Relaxed point defects in InN (P63mc)

Each is one defect in a periodic cell, named by the atoms that it adds and removes. Nearby atoms may have rearranged, and its site needn't be the most stable one. Unless it was free, the lattice is the bulk crystal's, which may come from another functional.

In in place of one N atom (In37N35, charge +4), loosely relaxed in r2SCAN+rVV10:
72
Lattice="10.5917 0 0 5.2959 9.1727 0 0 0 11.4661" pbc="T T T"
In 5.286 3.051 0.023
In 1.193 0.695 1.538
N 3.389 0.019 2.142
N 1.712 2.92 2.135
N 10.585 6.111 2.139
N 7.059 0.016 2.151
N 5.269 3.043 2.173
N 8.777 3.06 2.153
N 3.541 6.105 2.158
N 7.041 6.069 2.154
In 8.822 5.091 2.849
In 12.343 5.093 2.849
In 7.024 2.052 2.893
In 5.288 5.061 2.893
In 10.594 8.143 2.851
In 14.03 8.102 2.903
In 3.584 2.071 2.989
In 10.427 2.41 3.23
In 7.305 7.831 3.217
N 7.054 2.046 5.033
N 5.298 5.087 5.033
N 8.83 5.101 4.995
N 12.339 5.068 4.986
N 10.559 8.156 4.985
N 14.152 8.172 5.026
N 3.52 2.036 5.104
N 7.063 8.132 5.249
N 10.572 2.057 5.261
In 7.035 0.003 5.684
In 10.59 6.118 5.712
In 14.107 6.094 5.677
In 3.576 0.016 5.826
In 1.8 3.095 5.832
In 5.303 3.064 5.772
In 8.74 3.114 5.818
In 7.063 6.018 5.812
In 15.867 9.162 5.871
N 14.07 6.083 7.823
N 12.303 9.143 7.83
N 5.294 3.057 7.921
N 8.79 3.114 7.936
N 7.095 6.055 7.931
N 10.592 6.115 7.862
N 12.346 3.071 7.982
N 8.831 9.157 7.973
N 15.851 9.148 8.118
In 8.678 1.087 8.486
In 5.28 6.966 8.483
In 1.811 1.045 8.566
In 5.304 1.029 8.606
In 3.544 4.082 8.606
In 10.564 4.106 8.598
In 8.837 7.1 8.596
In 12.347 7.128 8.578
In 7.028 4.058 8.696
In 15.71 9.06 10.626
N 8.714 1.07 10.67
N 5.286 6.997 10.666
N 8.819 7.095 10.75
N 12.359 7.132 10.739
N 5.305 1.031 10.763
N 3.547 4.077 10.762
N 7.051 4.065 10.837
N 10.553 4.091 10.751
N 1.726 0.997 10.88
In 12.344 3.177 11.358
In 10.596 6.119 11.442
In 8.924 9.102 11.365
In 12.341 9.156 11.45
In 8.827 3.052 11.461
In 7.062 6.111 11.461
In 14.1 6.107 11.455

In in place of one N atom (In37N35, charge -2), loosely relaxed in r2SCAN+rVV10:
72
Lattice="10.5917 0 0 5.2959 9.1727 0 0 0 11.4661" pbc="T T T"
In 3.541 6.112 0.04
In 10.588 6.101 0.004
In 8.77 9.161 0.048
In 7.072 0 0.053
In 1.751 3.004 0.053
In 5.298 3.047 0.063
In 8.839 3.016 0.056
In 7.028 6.149 0.055
In 10.54 0.097 1.74
N 5.341 3.041 2.221
N 8.831 3.097 2.221
N 1.884 3.154 2.202
N 3.515 5.993 2.192
N 7.053 6.128 2.217
N 10.583 6.121 2.159
N 8.84 9.171 2.213
N 12.317 9.166 2.227
In 3.565 2.039 2.914
In 7.102 2.032 2.914
In 5.311 5.076 2.912
In 8.812 5.126 2.863
In 12.33 5.125 2.897
In 10.568 8.14 2.874
In 10.697 2.302 3.036
In 13.982 7.972 2.98
In 7.148 8.111 3.106
N 8.857 5.127 5.016
N 12.342 5.112 5.047
N 10.591 8.126 5.022
N 3.559 2.044 5.082
N 7.079 2.039 5.076
N 5.31 5.08 5.08
N 14.113 8.134 5.137
N 10.614 2.089 5.18
N 7.109 8.137 5.247
In 8.821 3.115 5.734
In 12.326 9.162 5.72
In 3.598 0.012 5.791
In 10.597 0.012 5.774
In 1.82 3.099 5.782
In 5.324 3.052 5.803
In 3.528 6.08 5.76
In 7.093 6.068 5.778
In 10.598 6.121 5.794
N 8.822 3.149 7.87
N 12.381 3.104 7.916
N 7.115 6.062 7.917
N 14.085 6.062 7.9
N 12.283 9.131 7.858
N 8.886 9.153 7.928
N 10.571 0.002 8.044
N 5.315 3.045 7.966
N 10.598 6.111 7.952
In 8.687 1.105 8.403
In 1.861 1.066 8.509
In 5.306 7.01 8.479
In 10.604 4.07 8.646
In 12.37 7.133 8.64
In 5.309 1.013 8.702
In 3.552 4.062 8.691
In 7.071 4.068 8.713
In 8.832 7.13 8.652
N 8.599 1.132 10.517
In 10.453 0.012 10.648
N 1.811 1.032 10.647
N 5.281 7.011 10.612
N 5.267 0.998 10.846
N 3.523 4.056 10.827
N 10.595 4.055 10.797
N 8.815 7.127 10.802
N 12.363 7.133 10.795
N 7.068 4.091 10.855

In in place of one N atom (In37N35, charge -4), loosely relaxed in r2SCAN+rVV10:
72
Lattice="10.5917 0 0 5.2959 9.1727 0 0 0 11.4661" pbc="T T T"
In 10.591 6.111 0.007
In 3.489 0.014 0.052
In 7.118 0.008 0.067
In 1.75 3 0.061
In 8.854 2.995 0.064
In 5.304 3.058 0.072
In 3.567 6.149 0.061
In 7.032 6.147 0.054
In 10.559 0.003 1.784
N 3.607 0.024 2.205
N 6.962 0.012 2.222
N 1.816 3.116 2.215
N 5.304 3.069 2.23
N 8.784 3.115 2.218
N 3.497 6.045 2.217
N 7.082 6.063 2.207
N 10.584 6.113 2.159
In 3.535 2.044 2.909
In 7.067 2.037 2.914
In 5.295 5.113 2.914
In 8.83 5.108 2.879
In 12.333 5.105 2.881
In 10.574 8.128 2.886
In 10.597 2.212 3.038
In 7.208 8.09 3.014
In 13.944 8.066 3.03
N 8.852 5.118 5.034
N 12.324 5.115 5.034
N 10.584 8.121 5.037
N 3.542 2.048 5.078
N 7.048 2.047 5.084
N 5.295 5.087 5.083
N 10.59 2.101 5.205
N 7.105 8.133 5.186
N 14.066 8.126 5.198
In 10.588 0.002 5.725
In 3.575 0.006 5.761
In 7.006 0.004 5.76
In 1.795 3.103 5.758
In 5.296 3.062 5.807
In 8.798 3.107 5.759
In 7.085 6.083 5.754
In 10.59 6.118 5.803
In 14.097 6.074 5.758
N 8.817 3.13 7.895
N 12.375 3.13 7.895
N 7.125 6.056 7.894
N 14.067 6.056 7.897
N 12.291 9.149 7.896
N 8.905 9.152 7.899
N 5.299 3.057 7.973
N 10.596 6.114 7.962
N 5.301 9.168 7.99
In 1.865 1.074 8.441
In 8.739 1.073 8.444
In 5.302 7.018 8.425
In 8.824 7.14 8.648
In 5.307 1.024 8.711
In 3.538 4.071 8.713
In 7.065 4.069 8.709
In 10.597 4.069 8.653
In 12.37 7.14 8.653
N 5.301 6.951 10.534
N 1.903 1.093 10.553
N 8.703 1.087 10.555
In 5.305 9.142 10.727
N 7.089 4.076 10.848
N 10.598 4.063 10.803
N 8.821 7.143 10.8
N 12.37 7.138 10.806
N 5.308 1.009 10.85
N 3.523 4.078 10.853

In in place of one N atom (In37N35, charge -1, atomic moments summing to 0.7 μB), loosely relaxed in r2SCAN+rVV10:
72
Lattice="10.5917 0 0 5.2959 9.1727 0 0 0 11.4661" pbc="T T T"
In 7.077 0.002 0.039
In 1.753 3.027 0.029
In 8.825 3.033 0.031
In 3.541 6.133 0.037
In 10.584 6.103 -0.001
In 8.776 9.165 0.046
In 5.292 3.053 0.062
In 7.03 6.15 0.051
In 10.597 0.031 1.74
N 5.306 3.039 2.222
N 1.822 3.102 2.199
N 8.795 3.1 2.195
N 3.53 6.049 2.203
N 7.066 6.077 2.209
N 10.598 6.11 2.155
N 8.846 9.158 2.219
N 12.337 9.167 2.216
In 3.544 2.025 2.917
In 7.074 2.035 2.91
In 5.309 5.071 2.922
In 8.83 5.118 2.867
In 12.348 5.111 2.88
In 10.587 8.131 2.869
In 10.603 2.303 3.025
In 7.187 8.037 3.102
In 13.965 8.009 3.061
N 8.861 5.118 5.019
N 12.349 5.11 5.029
N 10.602 8.124 5.015
N 3.55 2.038 5.078
N 7.07 2.038 5.071
N 5.309 5.079 5.086
N 10.605 2.065 5.152
N 7.114 8.126 5.239
N 14.109 8.129 5.193
In 8.813 3.105 5.739
In 12.316 9.171 5.746
In 3.603 0.004 5.779
In 5.312 3.048 5.803
In 1.807 3.094 5.758
In 3.527 6.063 5.784
In 7.095 6.057 5.793
In 10.604 6.116 5.787
In 5.311 9.172 5.787
N 8.815 3.142 7.871
N 12.376 3.118 7.891
N 7.104 6.069 7.93
N 10.597 6.115 7.943
N 14.089 6.07 7.921
N 8.896 9.147 7.913
N 12.283 9.138 7.879
N 5.303 3.043 7.965
N 10.584 0.013 8.052
In 8.691 1.102 8.42
In 1.885 1.082 8.479
In 5.303 7.022 8.509
In 10.597 4.074 8.631
In 12.364 7.133 8.644
In 5.303 1.016 8.707
In 3.544 4.065 8.692
In 7.059 4.068 8.703
In 8.832 7.13 8.651
N 8.629 1.124 10.538
In 10.518 0.072 10.637
N 1.864 1.075 10.609
N 5.283 7.063 10.652
N 3.526 4.081 10.834
N 7.052 4.097 10.844
N 10.589 4.061 10.784
N 8.814 7.133 10.801
N 12.358 7.136 10.798
N 5.274 1.003 10.852
